Relaxed surfaces of Fe8Al3 (R-3m)

Miller indices refer to the conventional cell with roughly a = 4.1 Å, c = 55.0 Å. A slab's termination, or an adsorbate's site, needn't be the most stable one. Unless it was free, the lattice is the bulk crystal's, which may come from another functional.

A (0 1 -1 11) slab (24 Al and 64 Fe atoms, net moment 164.3 μB), relaxed in r2SCAN with the first 44 atoms held:
88
Lattice="4.0969 0 0 2.0484 22.5662 0 0 0 24.3414" pbc="T T F"
Al 2.048 0.029 10.006
Fe 4.097 2.079 10.005
Al 2.048 4.129 10.004
Fe 4.097 6.178 10.002
Al 2.048 8.225 9.999
Fe 4.097 10.285 10.005
Al 2.048 12.285 9.969
Al 4.097 14.439 10.041
Fe 2.048 16.44 10.005
Al 4.097 18.499 10.011
Fe 2.048 20.546 10.008
Fe 4.097 8.21 11.436
Fe 2.048 14.384 11.449
Fe 4.097 0.033 11.456
Fe 2.048 2.079 11.453
Fe 4.097 4.127 11.45
Fe 2.048 6.18 11.451
Fe 2.048 10.295 11.46
Fe 4.097 12.339 11.455
Fe 4.097 16.469 11.473
Fe 2.048 18.499 11.458
Fe 4.097 20.551 11.459
Fe 2.048 0.034 12.904
Al 4.097 2.083 12.903
Fe 2.048 4.132 12.901
Al 4.097 6.18 12.898
Fe 2.048 8.239 12.904
Al 4.097 10.24 12.868
Al 2.048 12.393 12.94
Fe 4.097 14.394 12.904
Al 2.048 16.454 12.91
Fe 4.097 18.501 12.907
Al 2.048 20.55 12.905
Fe 2.048 2.082 14.349
Fe 4.097 4.134 14.35
Fe 2.048 6.164 14.335
Fe 4.097 12.338 14.348
Fe 4.097 0.034 14.352
Fe 4.097 8.25 14.359
Fe 2.048 10.294 14.354
Fe 2.048 14.423 14.372
Fe 4.097 16.454 14.357
Fe 2.048 18.506 14.358
Fe 4.097 20.554 14.355
Al 4.097 2.076 7.182
Al 4.097 6.174 7.183
Al 4.097 10.28 7.185
Al 4.097 14.36 7.181
Al 2.048 16.463 7.211
Al 2.048 20.543 7.188
Fe 2.048 0.029 7.266
Fe 2.048 4.123 7.263
Fe 2.048 8.213 7.258
Fe 2.048 12.307 7.278
Fe 4.097 18.501 7.279
Fe 4.097 0.027 8.549
Fe 2.048 2.076 8.549
Fe 4.097 4.123 8.546
Fe 2.048 6.172 8.544
Fe 4.097 8.229 8.542
Fe 2.048 10.251 8.536
Fe 4.097 12.343 8.547
Fe 2.048 14.37 8.545
Fe 4.097 16.472 8.542
Fe 2.048 18.5 8.561
Fe 4.097 20.553 8.557
Fe 4.097 6.115 15.741
Fe 2.048 12.408 15.745
Al 2.048 0.072 15.77
Fe 4.097 2.063 15.786
Al 2.048 4.13 15.753
Al 4.097 14.445 15.777
Fe 2.048 16.436 15.79
Al 4.097 18.548 15.786
Fe 2.048 20.534 15.794
Al 2.048 8.285 15.886
Al 4.097 10.272 15.947
Fe 2.048 2.139 17.301
Fe 4.097 4.042 17.279
Fe 2.048 6.154 17.284
Fe 4.097 7.865 17.319
Fe 4.097 12.436 17.312
Fe 2.048 14.344 17.297
Fe 4.097 16.524 17.297
Fe 2.048 18.382 17.284
Fe 4.097 20.642 17.302
Fe 2.048 22.508 17.274
Fe 2.048 10.7 17.368

A (1 0 -1 19) slab (30 Al and 80 Fe atoms, net moment 203.9 μB), relaxed in r2SCAN with the first 42 atoms held:
110
Lattice="4.0969 0 0 -2.0484 29.0675 0 0 0 25.2918" pbc="T T F"
Fe 0 19.736 10.551
Al 2.048 21.222 10.605
Fe 0 22.623 10.762
Fe 2.048 24.074 10.857
Fe 0 25.541 10.935
Al 2.048 26.972 11.055
Fe 0 28.416 11.16
Fe 0 0.794 11.263
Fe 2.048 2.241 11.363
Al 0 3.684 11.47
Fe 2.048 5.13 11.571
Fe 0 6.574 11.676
Fe 2.048 8.018 11.781
Al 0 9.464 11.882
Fe 2.048 10.907 11.989
Fe 0 12.354 12.089
Fe 2.048 13.8 12.193
Al 0 15.243 12.298
Fe 2.048 16.675 12.417
Fe 0 18.141 12.495
Fe 2.048 19.593 12.59
Al 0 20.994 12.747
Fe 2.048 22.479 12.801
Al 0 23.965 12.856
Fe 2.048 25.365 13.013
Fe 0 26.817 13.108
Fe 2.048 28.284 13.186
Al 2.048 0.648 13.305
Fe 0 2.091 13.41
Fe 2.048 3.536 13.514
Fe 0 4.984 13.614
Al 2.048 6.426 13.72
Fe 0 7.873 13.822
Fe 2.048 9.317 13.927
Fe 0 10.761 14.032
Al 2.048 12.207 14.133
Fe 0 13.65 14.24
Fe 2.048 15.097 14.34
Fe 0 16.542 14.443
Al 2.048 17.986 14.548
Fe 0 19.418 14.668
Fe 2.048 20.884 14.745
Fe 0 28.711 7.201
Fe 2.048 2.499 7.275
Al 0 3.991 7.349
Fe 0 1.179 7.353
Fe 2.048 5.505 7.458
Fe 2.048 8.249 7.658
Fe 0 6.861 7.775
Al 0 9.758 7.758
Fe 2.048 11.267 7.876
Fe 2.048 14.008 8.077
Al 0 15.469 8.119
Fe 0 12.629 8.195
Al 0 18.489 8.239
Fe 2.048 16.952 8.338
Fe 2.048 19.933 8.507
Fe 2.048 22.784 8.65
Fe 0 21.349 8.749
Al 0 24.242 8.751
Fe 2.048 25.717 8.838
Fe 2.048 28.432 8.896
Fe 0 27.08 9.127
Al 2.048 0.941 9.286
Fe 0 2.416 9.344
Fe 2.048 3.841 9.422
Fe 0 5.265 9.545
Al 2.048 6.722 9.668
Fe 0 8.186 9.754
Fe 2.048 9.611 9.833
Fe 0 11.031 9.959
Al 2.048 12.492 10.089
Fe 0 13.953 10.174
Fe 2.048 15.365 10.265
Fe 0 16.821 10.279
Al 2.048 18.252 10.498
Fe 0 22.298 14.827
Al 2.048 23.696 14.947
Fe 0 25.234 15.071
Al 2.048 26.725 15.094
Fe 0 0.524 15.341
Fe 0 28.144 15.324
Fe 2.048 1.932 15.436
Al 0 3.393 15.519
Fe 2.048 4.855 15.646
Fe 0 6.271 15.77
Fe 2.048 7.692 15.846
Al 0 9.15 15.929
Fe 2.048 10.602 16.015
Fe 0 12.082 16.199
Fe 2.048 13.561 16.267
Fe 0 17.838 16.435
Al 0 14.941 16.47
Fe 2.048 16.401 16.52
Fe 2.048 19.222 16.74
Al 0 20.72 16.848
Fe 0 23.598 16.838
Fe 2.048 22.198 16.958
Fe 2.048 25.025 17.021
Fe 2.048 27.995 17.27
Fe 2.048 3.258 17.414
Al 0 26.469 17.372
Al 2.048 0.416 17.492
Fe 0 1.879 17.532
Fe 0 4.621 17.731
Al 2.048 6.122 17.849
Fe 2.048 9.02 17.807
Fe 0 7.624 17.937
Al 2.048 11.87 18.085
Fe 0 10.339 18.155

A (1 0 -1 19) slab (30 Al and 80 Fe atoms, net moment 204 μB), relaxed in r2SCAN with the first 42 atoms held:
110
Lattice="4.0969 0 0 -2.0484 29.0675 0 0 0 25.2868" pbc="T T F"
Al 2.048 24.839 10.598
Fe 0 26.325 10.652
Al 2.048 27.81 10.706
Fe 2.048 0.143 10.864
Fe 0 1.595 10.959
Fe 2.048 3.062 11.036
Al 0 4.493 11.156
Fe 2.048 5.937 11.261
Fe 0 7.382 11.364
Fe 2.048 8.829 11.465
Al 0 10.272 11.571
Fe 2.048 11.719 11.673
Fe 0 13.162 11.778
Fe 2.048 14.606 11.882
Al 0 16.053 11.984
Fe 2.048 17.495 12.09
Fe 0 18.943 12.191
Fe 2.048 20.388 12.294
Al 0 21.832 12.399
Fe 2.048 23.263 12.519
Fe 0 24.73 12.596
Fe 2.048 26.181 12.692
Al 0 27.582 12.849
Fe 0 0 12.903
Al 2.048 1.485 12.957
Fe 0 2.886 13.114
Fe 2.048 4.338 13.21
Fe 0 5.804 13.287
Al 2.048 7.236 13.407
Fe 0 8.68 13.512
Fe 2.048 10.125 13.615
Fe 0 11.572 13.716
Al 2.048 13.015 13.822
Fe 0 14.461 13.924
Fe 2.048 15.905 14.028
Fe 0 17.349 14.133
Al 2.048 18.796 14.235
Fe 0 20.238 14.341
Fe 2.048 21.686 14.442
Fe 0 23.131 14.545
Al 2.048 24.574 14.65
Fe 0 26.006 14.77
Fe 2.048 6.362 7.133
Al 0 4.826 7.209
Fe 2.048 9.078 7.357
Al 0 10.584 7.446
Fe 0 7.68 7.487
Fe 2.048 12.09 7.553
Fe 2.048 14.833 7.746
Fe 0 13.446 7.878
Al 0 16.346 7.857
Fe 2.048 17.857 7.976
Fe 2.048 20.596 8.173
Al 0 22.057 8.216
Fe 0 19.219 8.294
Al 0 25.081 8.345
Fe 2.048 23.538 8.439
Fe 2.048 26.523 8.609
Fe 0 0.333 8.76
Al 2.048 1.761 8.802
Fe 0 27.942 8.847
Fe 0 3.13 9.027
Fe 2.048 4.613 9.09
Fe 0 6.096 9.275
Al 2.048 7.549 9.363
Fe 0 9.011 9.444
Fe 2.048 10.435 9.517
Fe 0 11.851 9.644
Al 2.048 13.314 9.767
Fe 0 14.775 9.849
Fe 2.048 16.196 9.927
Fe 0 17.617 10.059
Al 2.048 19.08 10.186
Fe 0 20.543 10.274
Fe 2.048 21.955 10.362
Fe 0 23.409 10.38
Fe 2.048 27.452 14.869
Fe 0 28.88 14.931
Al 0 1.214 15.053
Fe 2.048 2.755 15.173
Al 0 4.243 15.191
Fe 2.048 5.66 15.426
Fe 0 7.108 15.434
Fe 2.048 8.52 15.53
Al 0 9.984 15.617
Fe 2.048 11.44 15.745
Fe 0 12.863 15.865
Fe 2.048 14.285 15.947
Al 0 15.759 16.005
Fe 0 18.687 16.158
Fe 2.048 17.336 16.387
Fe 2.048 20.037 16.462
Al 0 21.524 16.53
Fe 0 24.427 16.535
Fe 2.048 23.018 16.635
Fe 2.048 1.117 16.938
Fe 2.048 25.798 16.856
Al 0 27.305 16.957
Fe 0 2.546 17.126
Fe 2.048 28.781 17.066
Fe 0 5.517 17.366
Al 2.048 3.989 17.474
Fe 2.048 9.84 17.514
Al 2.048 7.002 17.592
Fe 0 8.458 17.62
Fe 0 11.204 17.826
Al 2.048 12.713 17.946
Fe 2.048 15.526 17.936
Fe 0 14.203 18.016
Fe 0 17.063 18.085

A (1 0 -1 16) slab (30 Al and 80 Fe atoms, net moment 202.9 μB), relaxed in r2SCAN:
110
Lattice="4.0969 0 0 0 26.4208 0 0 0 27.6466" pbc="T T F"
Fe 0 1.956 7.277
Fe 2.048 3.406 7.688
Al 0 4.84 7.729
Fe 2.048 6.307 7.976
Al 2.048 24.96 8.017
Fe 0 7.616 8.382
Fe 2.048 8.979 8.378
Fe 0 23.599 8.44
Al 0 10.455 8.533
Al 2.048 1.211 8.715
Fe 2.048 11.921 8.768
Fe 0 26.086 8.798
Fe 2.048 14.584 9.117
Fe 0 13.226 9.155
Al 0 16.054 9.271
Fe 0 2.85 9.406
Fe 2.048 17.508 9.499
Fe 2.048 4.549 9.781
Fe 2.048 20.166 9.813
Fe 0 18.804 9.902
Fe 0 5.913 10.035
Fe 2.048 23.148 9.994
Al 0 21.629 10.061
Al 2.048 7.324 10.318
Fe 0 8.784 10.454
Fe 2.048 25.845 10.541
Fe 2.048 10.181 10.646
Fe 0 24.477 10.651
Fe 0 11.556 10.833
Al 0 0.842 11.003
Fe 2.048 2.438 11.055
Al 2.048 12.975 11.083
Fe 0 14.406 11.211
Fe 2.048 15.769 11.388
Al 0 4.006 11.573
Fe 0 17.133 11.588
Al 2.048 18.563 11.797
Fe 0 19.988 11.961
Fe 2.048 5.514 12.082
Fe 2.048 21.368 12.061
Fe 0 7.065 12.264
Fe 0 22.729 12.348
Al 2.048 24.147 12.434
Fe 2.048 8.51 12.489
Al 0 9.889 12.674
Fe 0 25.566 12.804
Fe 2.048 0.603 12.88
Fe 2.048 11.299 12.943
Fe 0 2.018 13.139
Fe 0 12.719 13.074
Fe 2.048 14.106 13.322
Al 2.048 3.41 13.441
Al 0 15.496 13.447
Fe 2.048 16.871 13.648
Fe 0 5.082 13.823
Fe 0 18.293 13.823
Fe 2.048 19.714 13.999
Al 2.048 6.754 14.206
Al 0 21.089 14.199
Fe 2.048 22.479 14.324
Fe 0 8.146 14.507
Fe 0 23.866 14.572
Fe 2.048 25.286 14.704
Fe 2.048 9.561 14.767
Fe 0 11.019 14.843
Al 0 0.275 14.972
Fe 2.048 1.654 15.157
Al 2.048 12.438 15.213
Fe 0 13.856 15.299
Fe 0 3.099 15.382
Fe 2.048 4.65 15.565
Fe 2.048 15.217 15.586
Fe 0 16.597 15.686
Al 2.048 18.022 15.849
Al 0 6.159 16.073
Fe 0 19.452 16.058
Fe 2.048 20.816 16.258
Fe 0 22.179 16.435
Fe 2.048 7.726 16.592
Al 0 9.322 16.643
Al 2.048 23.61 16.563
Fe 0 25.029 16.813
Fe 0 12.108 16.996
Fe 2.048 26.404 17.001
Fe 2.048 10.74 17.106
Fe 0 1.38 17.193
Al 2.048 2.841 17.328
Fe 0 4.252 17.611
Al 0 14.956 17.586
Fe 2.048 13.437 17.653
Fe 0 17.781 17.745
Fe 2.048 16.419 17.834
Fe 2.048 5.615 17.865
Fe 2.048 19.077 18.148
Fe 0 7.314 18.24
Al 0 20.531 18.375
Fe 2.048 22.001 18.53
Fe 0 23.359 18.491
Fe 0 10.499 18.849
Al 2.048 8.953 18.932
Fe 2.048 24.664 18.879
Al 0 26.131 19.114
Fe 0 12.986 19.207
Fe 2.048 1.185 19.268
Fe 0 2.548 19.265
Al 2.048 11.625 19.63
Fe 2.048 3.858 19.671
Al 0 5.324 19.917
Fe 2.048 6.758 19.958
Fe 0 8.208 20.37

A (1 0 -1 16) slab (30 Al and 80 Fe atoms, net moment 203.3 μB), relaxed in r2SCAN:
110
Lattice="4.0969 0 0 0 26.4208 0 0 0 26.76" pbc="T T F"
Fe 2.048 17.236 7.349
Al 0 15.646 7.36
Fe 0 5.46 7.715
Fe 0 18.554 7.776
Fe 2.048 19.972 7.764
Fe 2.048 7.104 7.867
Al 2.048 9.837 7.896
Al 0 21.516 7.929
Fe 0 8.494 8.196
Al 2.048 12.666 8.223
Fe 2.048 23.07 8.151
Fe 0 24.439 8.546
Fe 0 11.177 8.618
Fe 2.048 25.846 8.558
Al 0 0.939 8.781
Fe 2.048 2.424 8.959
Fe 0 13.764 9.068
Fe 2.048 15.436 9.133
Fe 2.048 5.1 9.28
Fe 0 3.702 9.451
Fe 0 16.845 9.462
Al 2.048 18.296 9.668
Fe 0 19.784 9.786
Al 0 6.589 9.903
Fe 2.048 8.063 10.01
Fe 2.048 21.256 9.952
Fe 0 22.706 10.152
Fe 2.048 10.779 10.318
Fe 0 9.376 10.428
Al 2.048 24.161 10.447
Fe 0 25.614 10.611
Fe 2.048 13.547 10.722
Fe 2.048 0.606 10.819
Al 0 12.085 10.93
Fe 0 1.977 11.102
Al 0 15.066 11.178
Al 2.048 3.431 11.301
Fe 2.048 16.542 11.464
Fe 0 4.807 11.626
Fe 0 18.06 11.617
Fe 2.048 6.212 11.812
Fe 2.048 19.561 11.8
Al 0 20.986 11.927
Fe 0 7.608 12.138
Fe 2.048 22.39 12.198
Al 2.048 9.054 12.287
Fe 0 23.844 12.382
Fe 0 10.404 12.664
Fe 2.048 11.862 12.723
Fe 2.048 25.27 12.688
Al 0 0.256 12.868
Fe 0 13.271 13.028
Fe 2.048 1.657 13.132
Al 2.048 14.655 13.145
Fe 0 3.046 13.38
Fe 0 16.257 13.38
Fe 2.048 4.435 13.628
Al 2.048 17.858 13.615
Fe 0 19.242 13.732
Al 0 5.836 13.892
Fe 2.048 20.651 14.037
Fe 2.048 7.243 14.072
Fe 0 22.109 14.096
Fe 0 8.669 14.378
Al 2.048 23.459 14.473
Fe 2.048 10.123 14.562
Fe 0 24.906 14.622
Al 0 11.527 14.833
Fe 2.048 26.302 14.948
Fe 2.048 12.952 14.96
Fe 0 1.285 15.134
Fe 0 14.454 15.143
Fe 2.048 15.971 15.296
Al 2.048 2.662 15.459
Al 0 17.447 15.582
Fe 0 4.116 15.658
Al 0 20.428 15.83
Fe 2.048 5.486 15.941
Fe 2.048 18.966 16.038
Fe 0 6.899 16.149
Al 2.048 8.352 16.313
Fe 0 23.137 16.332
Fe 2.048 21.734 16.442
Fe 0 9.808 16.608
Fe 2.048 24.45 16.75
Fe 2.048 11.257 16.808
Al 0 25.924 16.857
Fe 0 12.729 16.974
Al 2.048 14.217 17.092
Fe 0 2.39 17.309
Fe 0 15.668 17.298
Fe 2.048 0.992 17.48
Fe 2.048 17.077 17.627
Fe 0 18.749 17.692
Fe 2.048 3.668 17.801
Al 0 5.153 17.979
Fe 0 21.336 18.142
Fe 2.048 6.667 18.202
Fe 0 8.074 18.214
Al 2.048 19.847 18.537
Fe 2.048 9.443 18.609
Fe 0 24.019 18.564
Al 0 10.997 18.831
Al 2.048 22.676 18.864
Fe 2.048 25.409 18.893
Fe 0 0.632 19.045
Fe 2.048 12.541 18.996
Fe 0 13.959 18.984
Fe 2.048 15.277 19.411
Al 0 16.867 19.4

A (0 1 -1 20) slab (30 Al and 80 Fe atoms, net moment 205.3 μB), relaxed in r2SCAN:
110
Lattice="4.0969 0 0 0 29.9911 0 0 0 24.8566" pbc="T T F"
Fe 0 23.331 7.103
Fe 0 7.751 7.244
Fe 2.048 3.969 7.386
Al 2.048 18.508 7.375
Al 0 29.142 7.454
Al 2.048 9.556 7.722
Fe 0 14.535 7.728
Fe 2.048 24.85 7.665
Fe 0 5.388 7.962
Fe 0 20.376 7.955
Fe 2.048 0.961 8.133
Fe 0 26.683 8.148
Fe 2.048 16.081 8.214
Al 2.048 22.323 8.231
Fe 0 11.543 8.307
Fe 2.048 7.14 8.416
Al 0 2.92 8.531
Al 2.048 13.397 8.499
Fe 0 18.024 8.599
Fe 2.048 28.512 8.666
Fe 0 9.212 9.047
Fe 0 24.419 9.156
Fe 2.048 20.032 9.262
Fe 0 0.573 9.386
Fe 2.048 4.954 9.493
Fe 2.048 11.181 9.564
Al 0 15.883 9.711
Fe 0 21.965 9.735
Al 2.048 26.277 9.727
Fe 2.048 2.513 9.982
Al 0 6.897 9.975
Fe 0 13.298 10.008
Fe 2.048 17.663 10.143
Fe 0 28.179 10.199
Fe 2.048 23.865 10.374
Fe 2.048 8.825 10.475
Al 0 19.611 10.643
Al 2.048 0.086 10.722
Fe 0 4.473 10.709
Fe 2.048 15.15 10.725
Al 0 10.803 10.913
Fe 0 25.884 11.126
Fe 2.048 21.542 11.202
Fe 0 2.046 11.345
Fe 2.048 6.514 11.387
Al 2.048 12.799 11.502
Fe 0 17.315 11.59
Al 0 23.44 11.747
Fe 2.048 27.788 11.673
Fe 0 8.486 11.912
Al 2.048 4.081 12.054
Fe 0 14.743 12.139
Fe 2.048 19.202 12.101
Fe 0 29.688 12.184
Fe 2.048 10.404 12.428
Fe 2.048 25.399 12.428
Fe 0 6.065 12.717
Fe 0 21.11 12.672
Fe 2.048 1.606 12.756
Al 2.048 16.727 12.803
Fe 0 12.321 12.945
Al 0 27.359 13.109
Fe 2.048 23.01 13.183
Fe 0 3.492 13.266
Al 2.048 8.008 13.355
Fe 2.048 14.294 13.469
Fe 0 18.761 13.512
Fe 0 24.915 13.731
Fe 2.048 29.257 13.655
Al 0 10.004 13.944
Fe 2.048 5.658 14.132
Fe 0 16.334 14.147
Al 2.048 20.721 14.134
Al 0 1.197 14.214
Fe 2.048 11.983 14.382
Fe 2.048 26.934 14.483
Fe 2.048 3.145 14.714
Fe 0 22.62 14.657
Fe 0 7.51 14.849
Al 0 13.91 14.881
Fe 2.048 18.294 14.875
Al 0 4.925 15.145
Al 2.048 24.522 15.13
Fe 0 28.834 15.122
Fe 2.048 9.627 15.292
Fe 2.048 15.853 15.364
Fe 0 20.234 15.47
Fe 2.048 0.776 15.594
Fe 0 26.379 15.701
Fe 0 11.596 15.81
Fe 2.048 22.286 16.19
Fe 0 2.784 16.257
Al 0 17.887 16.325
Al 2.048 7.41 16.358
Fe 2.048 13.667 16.44
Fe 0 9.265 16.549
Fe 2.048 4.727 16.643
Al 2.048 28.475 16.626
Fe 2.048 19.846 16.724
Fe 0 24.115 16.708
Fe 0 0.432 16.902
Fe 0 15.42 16.895
Fe 0 6.273 17.129
Al 2.048 11.251 17.135
Fe 2.048 25.949 17.191
Al 0 21.656 17.403
Al 2.048 2.299 17.482
Fe 2.048 16.839 17.47
Fe 0 13.056 17.613
Fe 0 27.468 17.753

A (0 1 -1 14) slab (24 Al and 64 Fe atoms, net moment 166.6 μB), relaxed in r2SCAN with the first 32 atoms held:
88
Lattice="4.0969 0 0 0 24.7818 0 0 0 24.4639" pbc="T T F"
Fe 0 11.201 10.41
Fe 2.048 23.62 10.435
Al 0 0.873 10.674
Fe 2.048 13.269 10.678
Fe 2.048 2.909 10.912
Fe 0 15.3 10.912
Fe 2.048 17.331 11.146
Al 0 4.945 11.15
Fe 2.048 6.98 11.389
Fe 0 19.399 11.414
Al 0 9.014 11.625
Fe 2.048 21.417 11.636
Fe 2.048 11.058 11.872
Fe 0 23.455 11.877
Fe 2.048 0.707 12.114
Al 0 13.05 12.07
Fe 0 2.74 12.35
Al 2.048 15.18 12.394
Fe 2.048 4.774 12.587
Fe 0 17.171 12.592
Fe 0 6.812 12.828
Al 2.048 19.216 12.839
Fe 2.048 8.83 13.05
Fe 0 21.249 13.075
Fe 0 10.899 13.318
Al 2.048 23.285 13.313
Fe 0 0.538 13.552
Fe 2.048 12.929 13.552
Al 2.048 2.574 13.79
Fe 0 14.96 13.786
Fe 0 4.609 14.028
Fe 2.048 17.028 14.054
Fe 0 7.986 6.989
Al 2.048 20.029 7.104
Fe 2.048 9.577 7.278
Fe 0 11.657 7.502
Fe 0 21.875 7.498
Al 2.048 23.951 7.64
Fe 2.048 13.569 7.7
Fe 0 15.439 7.91
Fe 0 1.196 7.95
Al 2.048 3.264 8.098
Fe 2.048 17.743 8.178
Al 2.048 7.234 8.322
Fe 0 5.31 8.367
Fe 0 19.604 8.425
Fe 0 9.458 8.792
Fe 2.048 21.762 8.775
Al 2.048 11.4 9.027
Fe 0 23.789 8.992
Fe 2.048 1.058 9.221
Fe 0 13.417 9.253
Al 2.048 15.441 9.404
Fe 0 3.095 9.451
Fe 2.048 5.142 9.699
Al 0 17.489 9.713
Fe 0 7.165 9.882
Fe 2.048 19.522 9.975
Fe 2.048 9.146 10.146
Al 0 21.563 10.183
Al 2.048 6.666 14.281
Fe 0 19.083 14.318
Fe 0 8.707 14.488
Fe 2.048 21.064 14.582
Al 2.048 10.74 14.751
Fe 0 23.087 14.765
Fe 2.048 0.353 15.013
Al 0 12.789 15.06
Fe 0 2.389 15.243
Fe 2.048 14.812 15.211
Al 0 16.829 15.436
Fe 2.048 4.44 15.472
Fe 0 6.467 15.689
Fe 2.048 18.772 15.672
Fe 2.048 8.626 16.039
Al 0 20.995 16.142
Fe 2.048 22.919 16.097
Fe 0 10.486 16.286
Al 0 0.184 16.366
Fe 2.048 2.251 16.514
Fe 2.048 12.79 16.554
Al 0 4.278 16.824
Fe 0 14.661 16.764
Fe 2.048 6.354 16.965
Fe 2.048 16.572 16.962
Fe 0 18.653 17.186
Al 0 8.201 17.36
Fe 2.048 20.243 17.475

A (01-18) slab (24 Al and 64 Fe atoms, net moment 163.4 μB), relaxed in r2SCAN:
88
Lattice="4.0969 0 0 0 20.7246 0 0 0 26.5367" pbc="T T F"
Al 0 15.691 7.027
Fe 0 4.73 7.211
Fe 2.048 13.835 7.401
Fe 2.048 3.076 7.564
Al 0 11.664 7.572
Fe 0 1.049 7.805
Fe 2.048 9.617 7.936
Fe 2.048 19.93 8.096
Al 0 7.42 8.171
Fe 0 18.02 8.178
Fe 2.048 16.226 8.322
Fe 2.048 5.36 8.577
Fe 0 13.903 8.645
Fe 2.048 11.876 8.882
Al 0 3.215 9.098
Fe 0 9.762 9.174
Fe 2.048 1.339 9.374
Fe 2.048 7.77 9.53
Al 0 20.068 9.657
Fe 0 5.646 9.915
Al 0 16.159 9.916
Fe 2.048 18.14 9.853
Al 2.048 14.128 10.016
Fe 2.048 3.647 10.39
Fe 0 12.063 10.358
Al 2.048 10.084 10.615
Fe 0 1.53 10.825
Fe 0 7.999 10.957
Fe 2.048 20.267 11.088
Al 2.048 5.995 11.311
Fe 0 18.208 11.307
Fe 2.048 16.21 11.459
Fe 0 14.262 11.606
Fe 0 3.888 11.722
Fe 2.048 12.358 11.798
Fe 0 10.244 12.05
Al 2.048 1.835 12.132
Fe 2.048 8.281 12.353
Fe 0 20.406 12.465
Fe 0 6.198 12.712
Al 2.048 18.388 12.746
Fe 0 16.384 13.013
Fe 2.048 4.151 13.068
Al 2.048 14.495 13.229
Al 0 12.376 13.307
Fe 0 1.996 13.468
Fe 2.048 10.487 13.524
Al 0 8.484 13.791
Fe 2.048 20.673 13.825
Fe 2.048 6.466 14.072
Fe 0 18.591 14.184
Al 0 4.312 14.405
Fe 2.048 16.628 14.487
Fe 0 14.514 14.739
Fe 2.048 2.259 14.815
Fe 2.048 12.61 14.93
Fe 0 10.661 15.078
Al 0 0.152 15.226
Fe 2.048 8.664 15.23
Fe 0 6.605 15.449
Fe 2.048 18.873 15.58
Fe 2.048 4.617 15.711
Al 0 16.788 15.921
Fe 0 2.5 16.147
Fe 2.048 14.809 16.179
Al 0 12.744 16.521
Fe 2.048 0.501 16.622
Al 2.048 10.713 16.62
Fe 0 8.732 16.684
Al 2.048 6.804 16.88
Fe 0 19.102 17.007
Fe 0 4.808 17.163
Al 2.048 2.932 17.439
Fe 2.048 17.11 17.363
Fe 0 14.996 17.655
Fe 2.048 12.968 17.892
Fe 0 0.787 17.96
Fe 0 10.646 18.215
Fe 0 6.942 18.441
Fe 2.048 8.852 18.359
Al 2.048 19.452 18.366
Fe 0 17.255 18.601
Fe 2.048 5.098 18.731
Fe 0 3.071 18.973
Al 2.048 15.208 18.964
Fe 0 13.036 19.136
Fe 2.048 1.417 19.326
Al 2.048 11.18 19.509

A (1 0 -1 10) slab (24 Al and 64 Fe atoms, net moment 162.9 μB), relaxed in r2SCAN:
88
Lattice="4.0969 0 0 0 21.9058 0 0 0 25.8147" pbc="T T F"
Fe 0 3.388 7.219
Fe 2.048 14.66 7.36
Fe 2.048 9.712 7.5
Al 0 11.137 7.464
Al 0 20.583 7.591
Fe 2.048 4.744 7.785
Fe 2.048 0.181 7.911
Fe 0 6.012 8.042
Fe 0 16.014 7.994
Al 2.048 17.387 8.004
Fe 2.048 12.109 8.389
Al 2.048 7.405 8.588
Fe 0 1.266 8.656
Al 0 13.649 8.687
Fe 2.048 2.613 8.807
Fe 0 8.909 8.917
Fe 0 18.456 8.866
Fe 2.048 19.885 9.241
Al 0 3.985 9.61
Fe 2.048 15.074 9.627
Fe 2.048 10.125 9.827
Fe 2.048 5.361 10.042
Fe 0 21.146 9.965
Fe 0 11.489 10.098
Fe 0 16.473 10.316
Al 2.048 0.637 10.429
Fe 0 6.707 10.478
Fe 2.048 17.808 10.606
Al 2.048 12.762 10.783
Fe 0 1.934 10.979
Fe 2.048 8.008 11.043
Fe 0 14.218 11.284
Al 0 19.056 11.302
Fe 2.048 3.277 11.438
Al 0 9.377 11.523
Fe 2.048 20.426 11.806
Fe 0 4.634 11.977
Al 2.048 15.719 12.026
Fe 2.048 10.701 12.164
Al 2.048 5.959 12.443
Fe 0 21.784 12.358
Fe 0 12.08 12.629
Fe 0 16.971 12.718
Fe 2.048 1.206 12.886
Fe 0 7.291 12.929
Fe 2.048 13.432 13.097
Fe 2.048 18.323 13.186
Al 0 2.538 13.371
Fe 2.048 8.62 13.457
Fe 0 19.702 13.651
Fe 2.048 3.863 13.838
Al 0 14.684 13.788
Fe 0 9.977 14.008
Al 2.048 21.026 14.292
Fe 0 5.221 14.377
Al 2.048 11.347 14.513
Fe 2.048 16.185 14.531
Fe 0 0.489 14.772
Fe 2.048 6.563 14.836
Al 0 17.641 15.032
Fe 0 12.596 15.209
Fe 2.048 1.79 15.337
Al 0 7.861 15.386
Fe 2.048 13.93 15.498
Fe 2.048 18.914 15.716
Fe 0 3.136 15.773
Fe 2.048 9.258 15.85
Fe 0 20.278 15.987
Al 2.048 4.512 16.204
Fe 0 15.329 16.187
Fe 0 10.518 16.574
Fe 2.048 11.947 16.949
Fe 2.048 21.494 16.898
Fe 0 5.884 17.007
Al 2.048 16.754 17.128
Al 0 1.092 17.227
Fe 2.048 7.231 17.159
Fe 0 18.294 17.425
Fe 2.048 2.485 17.773
Al 0 13.016 17.811
Fe 2.048 14.39 17.821
Fe 0 8.316 17.904
Fe 0 3.753 18.03
Al 2.048 9.82 18.223
Fe 0 20.691 18.314
Al 2.048 19.266 18.351
Fe 0 15.743 18.455
Fe 2.048 5.109 18.596
